Relaxed surfaces of ScIr2O6 (P21/m)

Miller indices refer to the conventional cell with roughly a = 4.6 Å, b = 8.9 Å, c = 4.9 Å, beta = 90.6°. A slab's termination, or an adsorbate's site, needn't be the most stable one. Unless it was free, the lattice is the bulk crystal's, which may come from another functional.

A (012) slab (40 Ir, 120 O and 20 Sc atoms, net moment 0.2 μB), relaxed in r2SCAN:
180
Lattice="9.3591 0 0 -0.0522 18.3441 0 0 0 26.6319" pbc="T T F"
O 8.2 6.732 7.431
O 3.511 6.79 7.428
O 7.871 10.123 7.537
O 1 7.995 7.602
O 5.699 7.964 7.574
O 3.29 10.159 7.615
O 1.059 0.08 7.7
O 5.74 0.06 7.714
Ir 7.404 8.321 7.732
Ir 2.705 8.377 7.754
O 7.671 12.985 8.138
O 6.226 15.543 8.135
O 1.491 15.555 8.13
O 3.014 13.028 8.167
Sc 4.619 1.674 8.549
Sc 9.305 1.665 8.555
O 8.135 3.25 8.63
Ir 2.19 11.385 8.582
Ir 6.845 11.371 8.553
O 3.462 3.262 8.651
Ir 2.048 17.238 8.678
Ir 6.735 17.236 8.698
O 1.293 4.918 8.866
O 5.97 4.905 8.856
Sc 0.159 6.472 9.042
Sc 4.81 6.468 9.035
O 7.968 0.443 9.342
O 3.284 0.461 9.331
O 1.053 12.749 9.376
O 5.741 12.75 9.378
Ir 2.295 14.312 9.438
Ir 6.95 14.293 9.44
O 3.55 8.406 9.503
O 8.235 8.412 9.485
O 3.384 15.978 9.592
O 8.042 15.969 9.62
O 1.336 2.224 9.834
O 6.018 2.221 9.829
O 1.322 10.167 9.794
O 5.998 10.161 9.768
Ir 7.069 3.916 10.037
Ir 2.386 3.917 10.053
O 3.564 5.475 10.3
O 8.253 5.451 10.306
O 1.239 17.759 10.351
O 5.912 17.766 10.359
O 6.029 7.147 10.576
O 1.341 7.153 10.596
Sc 4.593 11.684 10.728
Sc 9.298 11.682 10.718
Ir 2.325 8.809 10.949
Ir 7.001 8.812 10.933
O 3.291 13.283 10.872
O 7.968 13.3 10.858
Ir 2.345 0.993 10.982
Ir 7.02 0.992 10.991
O 1.296 14.889 11.027
O 5.968 14.89 11.041
O 3.393 2.673 11.305
O 8.075 2.678 11.294
Sc -0.045 16.436 11.382
Sc 4.63 16.427 11.381
O 1.143 4.269 11.561
O 5.827 4.27 11.563
O 3.289 10.426 11.635
O 7.965 10.43 11.616
Ir 2.312 5.841 11.809
Ir 6.998 5.844 11.806
O 3.517 18.137 11.931
O 8.195 18.138 11.941
O 3.313 7.5 12.111
O 7.995 7.506 12.087
O 5.931 12.135 12.142
O 1.242 12.128 12.157
O 1.126 1.499 12.435
O 5.805 1.511 12.445
O 1.184 9.277 12.528
O 5.861 9.274 12.515
Ir 2.277 13.794 12.46
Ir 6.955 13.798 12.461
O 3.496 15.316 12.678
O 8.185 15.309 12.686
Sc 4.582 3.162 12.939
Sc 9.247 3.154 12.95
O 1.214 16.934 12.991
O 5.901 16.93 12.991
O 3.314 4.801 13.228
O 7.986 4.796 13.232
Ir 6.936 10.836 13.239
Ir 2.252 10.834 13.25
Ir 2.323 0.278 13.381
Ir 6.998 0.277 13.393
O 1.261 6.312 13.404
O 5.948 6.316 13.4
O 3.309 12.522 13.641
O 7.981 12.526 13.641
Sc -0.007 7.95 13.693
Sc 4.687 7.958 13.682
O 5.697 14.147 13.946
O 1.027 14.14 13.954
O 3.392 1.836 14.104
O 8.073 1.838 14.117
O 3.449 9.613 14.196
O 8.129 9.601 14.187
Ir 2.246 15.663 14.172
Ir 6.927 15.659 14.171
O 1.262 3.612 14.521
O 5.939 3.606 14.545
O 3.28 17.328 14.475
O 7.951 17.322 14.49
O 1.006 11.319 14.701
O 5.687 11.319 14.691
Ir 2.263 5.271 14.823
Ir 6.936 5.268 14.826
O 1.286 0.686 14.997
O 5.969 0.682 15.016
O 3.432 6.843 15.071
O 8.108 6.842 15.069
Sc 4.568 13.02 15.25
O 1.182 8.44 15.327
O 5.859 8.435 15.338
Sc 9.252 13.03 15.251
Ir 2.23 10.119 15.65
Ir 6.915 10.12 15.641
O 3.227 14.567 15.605
O 7.914 14.566 15.591
Ir 2.25 2.304 15.683
Ir 6.933 2.301 15.699
O 1.232 16.173 15.76
O 5.914 16.157 15.774
Sc 4.584 17.774 15.914
Sc 9.289 17.772 15.904
O 3.234 3.96 16.036
O 7.905 3.966 16.056
O 1.011 5.637 16.332
O 5.681 5.661 16.326
O 3.284 11.697 16.281
O 7.97 11.691 16.273
Ir 2.19 7.195 16.579
Ir 6.866 7.197 16.595
O 3.253 0.946 16.838
O 3.239 8.889 16.798
O 7.916 8.892 16.803
O 7.936 0.951 16.864
O 1.139 13.479 17.04
O 5.84 13.488 17.012
O 1.025 2.707 17.129
O 5.699 2.7 17.147
Ir 2.228 15.144 17.194
Ir 6.932 15.163 17.192
O 1.291 10.652 17.301
O 5.966 10.67 17.29
O 3.47 16.708 17.256
O 8.141 16.706 17.254
Sc 4.416 4.64 17.59
Sc 9.124 4.644 17.596
O 3.282 6.194 17.766
O 7.964 6.208 17.776
Ir 7.148 12.22 17.934
O 1.113 7.851 17.981
O 5.799 7.863 18.002
Ir 2.475 12.219 17.954
Ir 2.333 18.072 18.05
Sc 4.63 9.447 18.077
Sc 9.315 9.439 18.083
Ir 7.037 18.085 18.079
O 3.032 13.902 18.502
O 7.656 13.913 18.497
O 1.509 16.428 18.465
O 6.211 16.472 18.494
Ir 1.871 2.735 18.878
Ir 6.53 2.791 18.9
O 3.516 11.033 18.932
O 8.194 11.052 18.918
O 1.286 0.953 19.017
O 3.575 3.117 19.03
O 6.063 0.989 19.095
O 8.236 3.148 19.058
O 1.064 4.322 19.204
O 5.734 4.38 19.201

A (012) slab (40 Ir, 120 O and 20 Sc atoms, net moment 0.1 μB), relaxed in r2SCAN:
180
Lattice="9.3591 0 0 -0.0522 18.3441 0 0 0 26.6319" pbc="T T F"
O 3.516 6.778 7.43
O 8.195 6.777 7.433
O 1.011 7.989 7.601
O 5.692 7.988 7.598
O 3.268 10.154 7.606
O 7.946 10.155 7.602
O 1.058 0.076 7.703
O 5.738 0.077 7.701
Ir 2.714 8.366 7.752
Ir 7.394 8.365 7.752
O 1.507 15.552 8.129
O 6.188 15.553 8.13
O 3.002 13.02 8.158
O 7.68 13.02 8.157
Sc 4.62 1.672 8.549
Sc 9.302 1.672 8.548
O 3.459 3.263 8.64
O 8.139 3.263 8.641
Ir 2.181 11.384 8.577
Ir 6.863 11.384 8.579
Ir 2.048 17.238 8.681
Ir 6.728 17.241 8.68
O 1.29 4.915 8.859
O 5.969 4.915 8.859
Sc 0.144 6.475 9.039
Sc 4.824 6.475 9.038
O 3.284 0.455 9.328
O 7.964 0.456 9.328
O 1.058 12.75 9.38
O 5.739 12.749 9.381
Ir 2.287 14.309 9.44
Ir 6.964 14.31 9.44
O 3.549 8.408 9.505
O 8.23 8.412 9.504
O 3.376 15.973 9.595
O 8.052 15.975 9.596
O 1.337 2.226 9.828
O 6.016 2.226 9.827
O 1.325 10.165 9.791
O 6 10.163 9.789
Ir 2.385 3.919 10.043
Ir 7.065 3.919 10.043
O 3.567 5.467 10.303
O 8.247 5.467 10.304
O 5.914 17.762 10.349
O 1.235 17.761 10.351
O 1.342 7.153 10.593
O 6.021 7.153 10.592
Sc 4.607 11.681 10.727
Sc 9.285 11.683 10.725
Ir 2.324 8.811 10.95
Ir 7.003 8.811 10.949
O 3.292 13.29 10.868
O 7.971 13.292 10.867
Ir 2.342 0.991 10.98
Ir 7.021 0.991 10.98
O 1.297 14.889 11.03
O 5.974 14.887 11.031
O 3.389 2.678 11.295
O 8.067 2.678 11.295
Sc 4.629 16.433 11.381
Sc 9.308 16.433 11.382
O 1.143 4.274 11.556
O 5.822 4.274 11.556
O 3.29 10.427 11.632
O 7.969 10.428 11.632
Ir 2.314 5.845 11.808
Ir 6.993 5.845 11.808
O 3.516 18.134 11.928
O 8.195 18.135 11.927
O 3.314 7.503 12.106
O 7.994 7.503 12.105
O 1.246 12.13 12.154
O 5.927 12.13 12.155
O 1.124 1.508 12.436
O 5.804 1.508 12.435
O 1.184 9.275 12.528
O 5.864 9.275 12.528
Ir 2.276 13.795 12.46
Ir 6.956 13.795 12.46
O 3.501 15.314 12.68
O 8.18 15.315 12.678
Sc 4.576 3.154 12.936
Sc 9.255 3.154 12.937
O 1.22 16.929 12.988
O 5.899 16.929 12.987
O 3.311 4.8 13.229
O 7.99 4.8 13.229
Ir 2.254 10.836 13.251
Ir 6.934 10.836 13.251
Ir 2.321 0.276 13.381
Ir 7 0.276 13.38
O 1.264 6.312 13.403
O 5.944 6.312 13.403
O 3.303 12.528 13.643
O 7.983 12.528 13.645
Sc -0.001 7.958 13.695
Sc 4.679 7.959 13.695
O 1.022 14.143 13.952
O 5.702 14.142 13.954
O 3.391 1.837 14.104
O 8.07 1.837 14.104
O 3.451 9.605 14.196
O 8.131 9.605 14.197
Ir 2.247 15.661 14.172
Ir 6.926 15.661 14.171
O 1.261 3.61 14.526
O 5.94 3.61 14.527
O 3.277 17.327 14.478
O 7.955 17.327 14.477
O 1.007 11.322 14.704
O 5.687 11.321 14.704
Ir 2.261 5.267 14.824
Ir 6.941 5.267 14.824
O 1.285 0.685 15
O 5.966 0.684 15
O 3.432 6.839 15.076
O 8.112 6.839 15.076
O 1.186 8.434 15.337
O 5.867 8.434 15.336
Sc 4.574 13.023 15.25
Sc 9.253 13.023 15.251
O 3.226 14.567 15.601
O 7.908 14.57 15.601
Ir 2.252 2.301 15.682
Ir 6.931 2.301 15.683
Ir 2.233 10.121 15.652
Ir 6.913 10.121 15.652
O 1.231 16.166 15.763
O 5.911 16.165 15.765
Sc 4.597 17.773 15.906
Sc 9.275 17.775 15.905
O 3.233 3.959 16.039
O 7.913 3.959 16.04
O 1.008 5.645 16.329
O 5.687 5.646 16.328
O 3.288 11.695 16.281
O 7.968 11.694 16.282
Ir 2.19 7.193 16.589
Ir 6.87 7.193 16.589
O 3.25 0.948 16.841
O 7.934 0.949 16.842
O 3.238 8.887 16.804
O 7.918 8.887 16.805
O 1.147 13.483 17.037
O 5.83 13.481 17.036
O 1.026 2.704 17.127
O 5.704 2.701 17.128
Ir 2.236 15.148 17.192
Ir 6.918 15.147 17.192
O 1.291 10.658 17.304
O 5.97 10.656 17.304
O 3.464 16.707 17.252
O 8.143 16.708 17.251
Sc 4.431 4.638 17.593
Sc 9.11 4.637 17.594
O 3.286 6.197 17.772
O 7.965 6.197 17.773
O 1.117 7.85 17.992
O 5.795 7.849 17.991
Ir 2.475 12.218 17.951
Ir 7.154 12.216 17.952
Sc 4.632 9.44 18.084
Sc 9.314 9.44 18.083
Ir 2.342 18.072 18.055
Ir 7.019 18.073 18.053
O 3.016 13.904 18.503
O 7.694 13.904 18.502
O 1.521 16.436 18.474
O 6.202 16.436 18.474
Ir 1.861 2.747 18.879
Ir 6.54 2.747 18.88
O 3.518 11.037 18.929
O 8.196 11.036 18.931
O 1.307 0.959 19.026
O 5.989 0.957 19.03
O 3.564 3.123 19.031
O 8.243 3.124 19.034
O 1.059 4.334 19.201
O 5.739 4.336 19.199

A (110) slab (24 Ir, 72 O and 12 Sc atoms), relaxed in r2SCAN with the first 44 atoms held:
108
Lattice="4.8716 0 0 0.1003 20.009 0 0 0 27.9061" pbc="T T F"
O 2.916 8.826 11.586
O 2.966 18.831 11.586
O 2.006 3.775 11.678
O 2.056 13.78 11.678
Sc 1.029 1.921 12.04
Sc 1.079 11.926 12.04
O 4.584 5.144 12.184
O 4.634 15.148 12.184
O 0.287 0.01 12.433
O 0.338 10.014 12.433
Ir 1.385 8.299 12.702
Ir 1.436 18.304 12.702
O 2.163 6.467 12.904
O 2.214 16.471 12.904
O 2.708 1.349 13.122
O 2.758 11.354 13.122
Ir 3.536 9.521 13.324
Ir 3.587 19.526 13.324
O 4.584 7.806 13.593
O 4.634 17.81 13.593
O 0.287 2.672 13.841
O 0.338 12.677 13.841
Sc 3.842 5.894 13.985
Sc 3.893 15.899 13.985
O 2.866 4.041 14.348
O 2.916 14.045 14.348
O 2.006 8.994 14.44
O 2.056 18.999 14.44
Ir 3.486 2.213 14.751
Ir 3.536 12.217 14.751
O 4.231 0.387 14.94
O 4.282 10.392 14.94
O 0.59 5.24 15.222
O 0.64 15.245 15.222
Ir 1.335 3.414 15.411
Ir 1.385 13.419 15.411
O 2.866 6.638 15.722
O 2.916 16.642 15.722
O 1.955 1.587 15.814
O 2.006 11.591 15.814
Sc 1.029 9.737 16.176
Sc 1.079 19.742 16.176
O 4.534 2.955 16.32
O 4.584 12.96 16.32
O 2.878 0.772 7.406
O 2.928 10.776 7.406
O 0.438 1.85 8.021
O 0.488 11.854 8.021
Ir 1.567 0.182 8.638
Ir 1.618 10.187 8.638
O 3.094 3.51 8.739
O 2.196 8.458 8.734
O 3.144 13.514 8.739
O 2.247 18.462 8.734
Ir 3.67 1.557 9.017
Ir 3.72 11.561 9.017
Sc 1.19 3.307 9.155
Sc 1.24 13.312 9.155
O 4.713 9.766 9.26
O 4.764 19.77 9.259
O 0.339 5.027 9.625
O 0.389 15.032 9.625
Sc 3.794 8.034 10.008
Sc 3.844 18.039 10.008
O 1.925 1.48 10.106
O 2.915 6.223 10.149
O 1.975 11.485 10.106
O 2.966 16.227 10.149
O 4.503 2.616 10.577
Ir 3.58 4.416 10.565
O 4.553 12.62 10.577
Ir 3.63 14.421 10.565
O 0.636 7.436 11.078
O 0.687 17.44 11.078
Ir 1.383 5.632 11.275
Ir 1.433 15.636 11.275
O 0.286 7.861 16.624
O 0.337 17.866 16.624
Ir 1.315 6.131 16.859
Ir 1.366 16.135 16.859
O 2.093 4.286 17.052
O 2.143 14.291 17.052
O 2.709 9.201 17.29
O 2.759 19.205 17.29
Ir 3.441 7.338 17.492
Ir 3.492 17.342 17.492
O 4.489 5.633 17.747
O 4.539 15.638 17.747
O 0.248 0.608 17.996
Sc 3.781 3.684 18.01
O 0.298 10.612 17.996
Sc 3.831 13.689 18.01
O 2.782 1.931 18.594
O 1.962 6.727 18.567
O 2.832 11.936 18.594
O 2.013 16.731 18.567
Ir 3.448 0.028 18.941
Ir 3.499 10.032 18.941
O 4.102 8.247 19.075
O 4.152 18.252 19.075
O 0.491 3.299 19.371
O 0.541 13.304 19.371
Ir 1.013 1.566 19.475
Ir 1.063 11.571 19.475
O 1.98 9.995 20.041
O 2.03 19.999 20.041
O 4.379 0.83 20.38
O 4.429 10.835 20.38

A (12-2) slab (24 Ir, 72 O and 12 Sc atoms), relaxed in r2SCAN:
108
Lattice="10.0958 0 0 -2.3023 10.2493 0 0 0 27.4651" pbc="T T F"
O 0.196 0.069 7.583
O 4.729 3.289 7.794
O -0.219 2.912 7.916
O 2.899 1.155 8.235
Ir 1.112 1.554 8.158
Ir 6.127 2.219 8.533
O 4.831 8.397 8.48
O 7.853 1.33 8.595
Sc 6.281 9.703 8.642
O 2.152 3.328 8.856
O 7.271 3.716 8.853
Ir 3.83 2.486 9.351
O 8.103 6.24 9.407
O 3.236 6.298 9.371
O 2.389 8.964 9.516
Ir 8.901 2.73 9.58
Sc 1.686 5.086 9.82
O 5.37 1.252 9.928
O 0.299 1.463 9.916
O 7.429 8.805 9.963
Sc 6.355 5.206 10.131
Ir 3.887 7.915 10.051
Ir -1.081 7.622 10.174
O -0.195 4.258 10.304
O 0.699 6.885 10.262
O 4.647 3.969 10.479
O 5.61 7.027 10.671
O -0.067 9.265 10.73
O 4.898 9.501 10.911
O 3.047 2.053 11.112
O 7.949 2.073 11.214
Ir 1.647 8.41 11.247
Sc 1.426 0.875 11.648
O 7.287 4.61 11.748
O 2.309 4.735 11.67
Ir 6.514 8.495 11.655
O 3.232 7.402 11.868
O 8.212 7.46 11.905
Sc 6.365 0.889 11.965
Ir 9.033 3.581 11.968
Ir 3.827 3.6 12.228
O 7.447 10.128 12.247
O 2.35 9.973 12.331
O 0.632 2.621 12.447
O 5.537 2.713 12.672
O -0.082 5.031 12.889
O 0.791 8.043 12.995
O 4.794 5.141 13.065
O 5.662 7.919 13.337
Ir 1.586 4.111 13.405
O 2.247 0.444 13.473
Ir 6.517 4.214 13.524
O 7.238 0.31 13.742
O 8.247 3.173 13.73
Sc -0.812 6.87 13.711
Sc 3.899 6.862 13.762
Ir 6.666 9.518 13.948
O 3.142 3.039 13.999
O 7.521 5.813 14.135
Ir 1.501 9.621 14.067
O -1.708 8.59 14.406
O 2.296 5.689 14.477
O 3.169 8.701 14.583
O -0.148 0.77 14.8
O 4.757 0.862 15.024
O 0.737 3.759 15.141
O 5.736 3.604 15.225
Ir -0.74 10.132 15.243
Sc 9.12 2.594 15.506
Ir 4.149 10.151 15.504
O -0.145 6.33 15.604
O 4.97 6.272 15.568
O 5.895 9.123 15.724
Sc 3.963 2.607 15.824
Ir 6.669 5.236 15.817
O 0.778 8.998 15.802
Ir 1.44 5.322 16.225
O 7.535 1.41 16.258
O 2.342 1.43 16.36
O 8.286 4.231 16.56
O 3.154 4.467 16.743
O 7.573 6.705 16.802
O -1.561 9.764 16.992
O 2.388 6.847 17.21
O 3.282 9.474 17.167
Ir 4.168 6.109 17.299
Sc 6.827 8.527 17.341
Ir -0.8 5.817 17.421
O 0.02 2.232 17.543
O 5.754 4.927 17.51
O 5.089 2.02 17.557
Sc 1.401 8.645 17.652
Ir 6.584 0.753 17.892
O 0.698 4.767 17.956
Ir 1.558 0.996 18.12
O -0.149 7.434 18.101
O 5.08 7.491 18.065
O 3.236 0.154 18.615
O 5.912 10.017 18.619
Sc 6.9 4.03 18.833
Ir 9.358 1.265 18.938
O 7.63 2.154 18.877
O 8.352 5.334 18.992
O 2.489 2.327 19.237
Ir 4.276 1.928 19.314
O 5.608 0.571 19.556
O 0.659 0.192 19.676
O 5.191 3.413 19.89

A (102) slab (24 Ir, 72 O and 12 Sc atoms), relaxed in r2SCAN:
108
Lattice="8.8427 0 0 0 10.5973 0 0 0 29.8193" pbc="T T F"
O 6.632 9.282 7.51
O 6.632 0.891 8.505
Ir 5.391 9.996 8.75
Ir 7.873 9.996 8.75
O 5.049 8.147 9.244
O 8.215 8.147 9.244
O 2.211 8.501 9.33
O 0.63 0.259 9.401
O 3.792 0.259 9.401
O 0.627 3.063 9.439
O 3.794 3.063 9.439
Sc 2.211 1.806 9.55
O 6.632 3.2 9.607
O 5.206 5.374 9.819
O 8.058 5.374 9.819
Sc 6.632 6.756 9.83
Ir 0.71 9.069 10.407
Ir 3.712 9.069 10.407
Ir 5.084 3.706 10.622
Ir 8.18 3.706 10.622
O 5.185 1.889 11.484
O 8.079 1.889 11.484
O 2.211 2.095 11.474
O 0.736 7.449 11.508
O 3.685 7.449 11.508
O 2.211 9.762 11.527
Sc 2.211 5.986 11.711
O 0.763 4.484 11.768
O 3.658 4.484 11.768
O 6.632 7.309 11.776
O 5.156 9.543 11.823
O 8.108 9.543 11.823
Sc 6.632 0.462 11.932
O 6.632 4.241 11.85
Ir 0.677 2.684 12.622
Ir 3.744 2.684 12.622
Ir 5.102 7.904 12.888
Ir 8.162 7.904 12.888
O 0.697 1.003 13.631
O 3.724 1.003 13.631
O 2.211 6.272 13.639
O 5.159 6.091 13.661
O 8.105 6.091 13.661
Sc 2.211 10.166 13.65
O 2.211 3.249 13.755
O 6.632 0.855 13.907
Sc 6.632 4.57 13.913
O 5.14 3.111 14.025
O 8.124 3.111 14.025
O 0.747 8.682 13.991
O 3.674 8.682 13.991
O 6.632 8.45 14.055
Ir 0.673 6.87 14.784
Ir 3.748 6.87 14.784
Ir 5.095 1.441 15.031
Ir 8.17 1.441 15.031
O 0.719 5.199 15.79
O 3.703 5.199 15.79
O 5.168 10.225 15.825
O 8.096 10.225 15.825
O 2.211 10.458 15.761
Sc 2.211 3.741 15.902
O 2.211 7.455 15.908
O 6.632 5.062 16.06
O 6.632 2.039 16.176
O 0.738 2.22 16.154
O 3.683 2.22 16.154
O 5.119 7.307 16.184
O 8.146 7.307 16.184
Sc 6.632 8.742 16.165
Ir 0.681 0.406 16.927
Ir 3.741 0.406 16.927
Ir 5.099 5.626 17.193
Ir 8.165 5.626 17.193
Sc 2.211 7.848 17.883
O 2.211 1.001 18.04
O 5.185 3.826 18.047
O 8.079 3.826 18.047
O 2.211 4.069 17.965
O 0.734 9.364 17.992
O 3.687 9.364 17.992
Sc 6.632 2.324 18.104
O 5.158 0.861 18.307
O 8.106 0.861 18.307
O 6.632 6.216 18.341
O 0.763 6.421 18.331
O 3.658 6.421 18.331
O 6.632 9.146 18.288
Ir 0.663 4.604 19.193
Ir 3.758 4.604 19.193
Ir 5.131 9.838 19.409
Ir 8.133 9.838 19.409
Sc 2.211 1.554 19.985
O 0.785 2.937 19.996
O 3.636 2.937 19.996
O 2.211 5.111 20.208
Sc 6.632 6.504 20.265
O 5.049 5.247 20.376
O 8.215 5.247 20.376
O 5.051 8.051 20.414
O 8.213 8.051 20.414
O 6.632 10.407 20.485
O 0.627 0.163 20.571
O 3.794 0.163 20.571
Ir 0.97 8.912 21.065
Ir 3.451 8.912 21.065
O 2.211 7.419 21.31
O 2.211 9.625 22.305

A (201) slab (40 Ir, 120 O and 20 Sc atoms), relaxed in r2SCAN:
180
Lattice="8.8427 0 0 0 21.7075 0 0 0 26.6944" pbc="T T F"
O 6.632 2.552 7.485
O 6.632 13.406 7.485
O 4.896 0.661 7.976
O 8.369 0.661 7.976
O 4.896 11.515 7.976
O 8.369 11.515 7.976
O 2.211 0.591 8.321
O 2.211 11.445 8.321
Ir 5.151 2.398 8.723
Ir 8.113 2.398 8.723
Ir 5.151 13.252 8.723
Ir 8.113 13.252 8.723
O 5.166 4.221 8.888
O 8.099 4.221 8.888
O 5.166 15.075 8.888
O 8.099 15.075 8.888
O 0.563 9.259 9.176
O 3.858 9.259 9.176
O 0.563 20.113 9.176
O 3.858 20.113 9.176
Ir 0.687 0.356 9.474
Ir 3.734 0.356 9.474
O 6.632 8.907 9.499
Ir 0.687 11.209 9.474
Ir 3.734 11.209 9.474
O 6.632 19.761 9.5
O 6.632 1.982 9.821
Sc 6.632 5.34 9.823
O 6.632 12.836 9.82
Sc 6.632 16.194 9.823
O 0.825 2.302 9.964
O 3.597 2.302 9.964
O 0.825 13.156 9.964
O 3.597 13.156 9.964
Sc 2.211 8.623 10.129
Sc 2.211 19.477 10.129
O 5.177 6.735 10.221
O 8.087 6.735 10.221
O 5.177 17.589 10.222
O 8.087 17.589 10.222
O 2.211 6.649 10.28
O 2.211 17.503 10.281
Ir 5.143 8.686 10.655
Ir 8.121 8.686 10.655
O 2.211 10.741 10.747
Ir 5.143 19.54 10.655
Ir 8.121 19.54 10.655
O 2.211 21.594 10.746
Sc 2.211 3.512 10.841
Sc 2.211 14.366 10.841
O 5.145 10.674 10.853
O 8.12 10.674 10.853
O 5.145 21.527 10.853
O 8.12 21.527 10.853
O 0.647 4.707 11.483
O 3.774 4.707 11.483
O 0.647 15.561 11.483
O 3.774 15.561 11.483
O 6.632 4.414 11.645
Ir 0.664 6.642 11.627
Ir 3.758 6.642 11.627
O 6.632 15.268 11.645
Ir 0.664 17.496 11.627
Ir 3.758 17.496 11.627
Sc 6.632 0.809 11.92
O 0.885 8.646 11.913
O 3.536 8.646 11.913
Sc 6.632 11.663 11.92
O 0.885 19.5 11.913
O 3.536 19.5 11.913
O 6.632 8.4 12.009
O 6.632 19.254 12.009
O 5.184 2.283 12.442
O 8.08 2.283 12.442
O 5.184 13.137 12.442
O 8.08 13.137 12.442
O 2.211 2.493 12.521
O 2.211 13.347 12.521
Ir 5.101 4.211 12.895
Ir 8.163 4.211 12.895
O 2.211 6.417 12.877
Ir 5.101 15.065 12.895
Ir 8.163 15.065 12.895
O 2.211 17.27 12.877
Sc 2.211 9.932 12.965
Sc 2.211 20.786 12.966
O 5.127 6.159 13.06
O 8.137 6.159 13.06
O 5.127 17.013 13.061
O 8.137 17.013 13.061
O 0.705 0.299 13.634
O 3.716 0.299 13.634
O 0.705 11.153 13.634
O 3.716 11.153 13.634
Sc 6.632 7.38 13.729
Sc 6.632 18.233 13.729
O 6.632 0.042 13.818
Ir 0.68 2.247 13.8
Ir 3.742 2.247 13.8
O 6.632 10.895 13.817
Ir 0.68 13.101 13.8
Ir 3.742 13.101 13.8
O 6.632 3.965 14.173
O 6.632 14.819 14.173
O 0.762 4.176 14.253
O 3.659 4.176 14.253
O 0.762 15.029 14.253
O 3.659 15.029 14.253
O 2.211 8.912 14.685
O 2.211 19.766 14.685
Sc 2.211 5.649 14.774
O 5.307 8.666 14.782
O 7.957 8.666 14.782
Sc 2.211 16.502 14.774
O 5.307 19.52 14.782
O 7.957 19.52 14.782
O 2.211 2.044 15.05
O 2.211 12.898 15.05
Ir 5.085 10.67 15.067
Ir 8.179 10.67 15.067
Ir 5.085 21.524 15.067
Ir 8.179 21.524 15.067
O 5.068 1.751 15.211
O 8.196 1.751 15.211
O 5.068 12.605 15.211
O 8.196 12.605 15.211
O 0.723 6.638 15.842
O 3.698 6.638 15.842
O 0.723 17.492 15.842
O 3.698 17.492 15.842
Sc 6.632 2.946 15.854
O 6.632 6.571 15.948
Sc 6.632 13.8 15.854
O 6.632 17.425 15.948
Ir 0.722 8.625 16.04
Ir 3.7 8.625 16.04
Ir 0.722 19.479 16.04
Ir 3.7 19.479 16.04
O 6.632 10.663 16.414
O 6.632 21.516 16.414
O 0.755 10.577 16.473
O 3.666 10.577 16.473
O 0.755 21.43 16.473
O 3.666 21.43 16.473
Sc 6.632 8.689 16.566
Sc 6.632 19.542 16.566
O 5.246 4.156 16.73
O 8.018 4.156 16.73
O 5.246 15.01 16.731
O 8.018 15.01 16.731
Sc 2.211 1.118 16.872
O 2.211 4.476 16.874
Sc 2.211 11.971 16.871
O 2.211 15.329 16.874
Ir 5.109 6.103 17.221
Ir 8.155 6.103 17.221
O 2.211 8.405 17.195
Ir 5.109 16.956 17.221
Ir 8.155 16.956 17.221
O 2.211 19.259 17.195
O 4.984 8.053 17.519
O 8.28 8.053 17.519
O 4.984 18.907 17.519
O 8.28 18.907 17.519
O 0.744 2.237 17.807
O 3.677 2.237 17.807
O 0.744 13.09 17.807
O 3.677 13.09 17.807
Ir 0.73 4.06 17.972
Ir 3.691 4.06 17.972
Ir 0.73 14.914 17.972
Ir 3.691 14.914 17.972
O 6.632 5.867 18.373
O 6.632 16.721 18.373
O 0.474 5.797 18.718
O 3.947 5.797 18.718
O 0.474 16.651 18.718
O 3.947 16.651 18.718
O 2.211 3.906 19.21
O 2.211 14.76 19.209
